Relaxed structures: Fm-3m VN(100) on Fm-3m Co2MnAl(100)

2 cells of VN(100) on 1 of Co2MnAl(100), with [010] along [011]; the film is strained by −2.6% and −2.6% in the plane and +1.7% along its normal. The learned potential PET-MAD placed the film on the substrate, for up to three pairs of terminations. DFT then relaxed up to 6 Å on each side of the interface, with the rest of the substrate held and the rest of the film rigid, and the same atoms of each slab alone.

The interface (5 Al, 10 Co, 5 Mn, 12 N and 12 V atoms), relaxed in r2SCAN+rVV10:
44
Lattice="3.992 0 0 0 3.992 0 0 0 38.4" pbc="T T F"
Co 1.996 0 6.631
Co 0 1.996 6.631
Mn 0 0 8.042
Al 1.996 1.996 8.042
Co 1.996 0 9.454
Co 0 1.996 9.454
Al 0 0 10.865
Mn 1.996 1.996 10.865
Co 1.996 0 12.276
Co 0 1.996 12.276
Mn 0 0 13.688
Al 1.996 1.996 13.688
Co 1.996 0 15.108
Co 0 1.996 15.108
Al 0.001 0 16.511
Mn 1.997 1.996 16.503
Co 1.997 0.001 17.956
Co 0.001 1.995 17.956
Mn 0.001 0 19.343
Al 1.998 1.997 19.26
N 1.999 1.998 21.229
N 0.002 3.991 21.266
V 1.998 0.001 21.376
V 0.002 1.995 21.375
V 0.009 0.002 23.341
V 2.002 1.996 23.306
N 2.003 0.001 23.442
N 0.006 1.998 23.442
N 0.005 0.001 25.508
N 2 1.997 25.515
V 2.001 0.001 25.637
V 0.002 1.998 25.636
V 0.007 0.002 27.678
N 2.003 0.002 27.678
N 0.007 1.998 27.678
V 2.003 1.998 27.678
N 2.006 1.993 29.732
N 0.01 3.989 29.732
V 0.01 1.993 29.887
V 2.006 3.989 29.887
V 0.006 0.006 31.689
V 2.002 2.002 31.689
N 2.005 0.006 31.969
N 0.009 2.002 31.969

The slab of Fm-3m Co2MnAl(100) alone (5 Al, 10 Co and 5 Mn atoms), relaxed in r2SCAN+rVV10:
20
Lattice="3.992 0 0 0 3.992 0 0 0 25.92" pbc="T T F"
Co 1.996 0 6.609
Co 0 1.996 6.609
Mn 0 0 8.02
Al 1.996 1.996 8.02
Co 1.996 0 9.431
Co 0 1.996 9.431
Al 0 0 10.843
Mn 1.996 1.996 10.843
Co 1.996 0 12.254
Co 0 1.996 12.254
Mn 0 0 13.666
Al 1.996 1.996 13.666
Co 1.996 0 15.088
Co 0 1.996 15.089
Al 0 0 16.49
Mn 1.996 1.996 16.474
Co 1.996 0 17.931
Co 0 1.996 17.931
Al 1.996 1.996 19.225
Mn 0 0 19.338

The strained slab of Fm-3m VN(100) alone (12 N and 12 V atoms), relaxed in r2SCAN+rVV10:
24
Lattice="3.992 0 0 0 3.992 0 0 0 24" pbc="T T F"
N 2.057 1.929 6.674
N 0.049 3.913 6.675
V 0.074 1.911 6.99
V 2.034 3.934 6.989
V 0.129 0.002 8.812
V 1.97 1.847 8.812
N 3.985 1.977 8.917
N 2.106 3.861 8.916
N 2.01 1.89 10.932
N 0.093 3.941 10.931
V 3.99 1.954 11.057
V 2.106 3.873 11.06
N 0.051 1.915 13.029
V 2.047 1.915 13.029
V 0.051 3.911 13.029
N 2.047 3.911 13.029
N 2.05 1.91 15.083
N 0.054 3.906 15.083
V 0.054 1.909 15.238
V 2.05 3.905 15.238
V 2.046 1.918 17.041
V 0.05 3.914 17.041
N 0.053 1.919 17.32
N 2.049 3.915 17.32

The interface (5 Al, 10 Co, 5 Mn, 12 N and 12 V atoms), relaxed in r2SCAN+rVV10:
44
Lattice="3.992 0 0 0 3.992 0 0 0 38.4" pbc="T T F"
Al 0 0 6.641
Mn 1.996 1.996 6.641
Co 1.996 0 8.052
Co 0 1.996 8.052
Mn 0 0 9.463
Al 1.996 1.996 9.463
Co 1.996 0 10.875
Co 0 1.996 10.875
Al 0 0 12.286
Mn 1.996 1.996 12.286
Co 1.996 0 13.697
Co 0 1.996 13.697
Mn 0 0 15.102
Al 1.996 1.996 15.105
Co 1.996 0 16.526
Co 0 1.996 16.526
Al 0 0 17.922
Mn 1.996 1.996 17.911
Co 1.996 0 19.394
Co 0 1.996 19.394
V 1.996 1.996 21.037
V 3.991 0.001 21.069
N 1.995 0.001 21.285
N 0 1.997 21.285
N 0 0.001 23.232
N 1.996 1.997 23.243
V 1.996 0.002 23.396
V 0 1.997 23.397
V 0.002 0 25.415
V 1.994 1.996 25.417
N 1.997 0.001 25.464
N 3.991 1.997 25.464
N 0 0.001 27.56
V 1.996 0.001 27.56
V 0 1.997 27.56
N 1.996 1.997 27.56
N 0.003 1.992 29.613
N 1.999 3.988 29.613
V 1.999 1.992 29.768
V 0.003 3.988 29.768
V 1.995 0.005 31.571
V 3.991 2.001 31.571
N 0.002 0.005 31.85
N 1.998 2.001 31.85

The slab of Fm-3m Co2MnAl(100) alone (5 Al, 10 Co and 5 Mn atoms), relaxed in r2SCAN+rVV10:
20
Lattice="3.992 0 0 0 3.992 0 0 0 25.92" pbc="T T F"
Al 0 0 6.609
Mn 1.996 1.996 6.609
Co 1.996 0 8.02
Co 0 1.996 8.02
Mn 0 0 9.431
Al 1.996 1.996 9.431
Co 1.996 0 10.843
Co 0 1.996 10.843
Al 0 0 12.254
Mn 1.996 1.996 12.254
Co 1.996 0 13.666
Co 0 1.996 13.666
Mn 0 0 15.081
Al 1.996 1.996 15.07
Co 1.996 0 16.493
Co 0 1.996 16.493
Al 0 0 17.904
Mn 1.996 1.996 17.893
Co 1.996 0 19.467
Co 0 1.996 19.467
